Relaxed crystal structures

GaBF4 (I-42m), relaxed in r2SCAN+rVV10:
{"group": "I-42m", "cell": {"a": 5.154, "c": 6.702}, "sites": [["Ga", "2a", 0, 0, 0], ["B", "2b", 0, 0, 0.5], ["F", "8i", 0.1562, 0.1562, 0.3774]]}

BaZnF4 (Cmc21), relaxed in r2SCAN+rVV10:
{"group": "Cmc2_1", "cell": {"a": 4.214, "b": 14.333, "c": 5.765}, "sites": [["Ba", "4a", 0, 0.1445, 0], ["Zn", "4a", 0, 0.4102, 0.0336], ["F", "4a", 0, 0.0784, 0.5394], ["F", "4a", 0, 0.3002, 0.242], ["F", "4a", 0, 0.3278, 0.7631], ["F", "4a", 0, 0.473, 0.3543]]}

MgHgF4 (P21/c), relaxed in r2SCAN+rVV10:
{"group": "P2_1/c", "cell": {"a": 5.352, "b": 5.144, "c": 5.363, "beta": 94.59}, "sites": [["Mg", "2a", 0, 0, 0], ["Hg", "2d", 0.5, 0, 0.5], ["F", "4e", 0.1328, 0.2022, 0.7199], ["F", "4e", 0.3254, 0.6537, 0.5935]]}

CaHgF4 (P4/mmm), relaxed in r2SCAN+rVV10:
{"group": "P4/mmm", "cell": {"a": 3.867, "c": 5.489}, "sites": [["Ca", "1a", 0, 0, 0], ["Hg", "1d", 0.5, 0.5, 0.5], ["F", "4i", 0, 0.5, 0.2431]]}

SrCaF4 (P4/mmm), relaxed in r2SCAN+rVV10:
{"group": "P4/mmm", "cell": {"a": 3.945, "c": 5.622}, "sites": [["Ca", "1a", 0, 0, 0], ["Sr", "1d", 0.5, 0.5, 0.5], ["F", "4i", 0, 0.5, 0.2373]]}

MgHgF4 (Cmc21), relaxed in r2SCAN+rVV10:
{"group": "Cmc2_1", "cell": {"a": 3.805, "b": 14.481, "c": 5.379}, "sites": [["Hg", "4a", 0, 0.1616, 0], ["Mg", "4a", 0, 0.4154, 0.0553], ["F", "4a", 0, 0.0952, 0.581], ["F", "4a", 0, 0.2947, 0.2542], ["F", "4a", 0, 0.3406, 0.7508], ["F", "4a", 0, 0.4665, 0.3935]]}
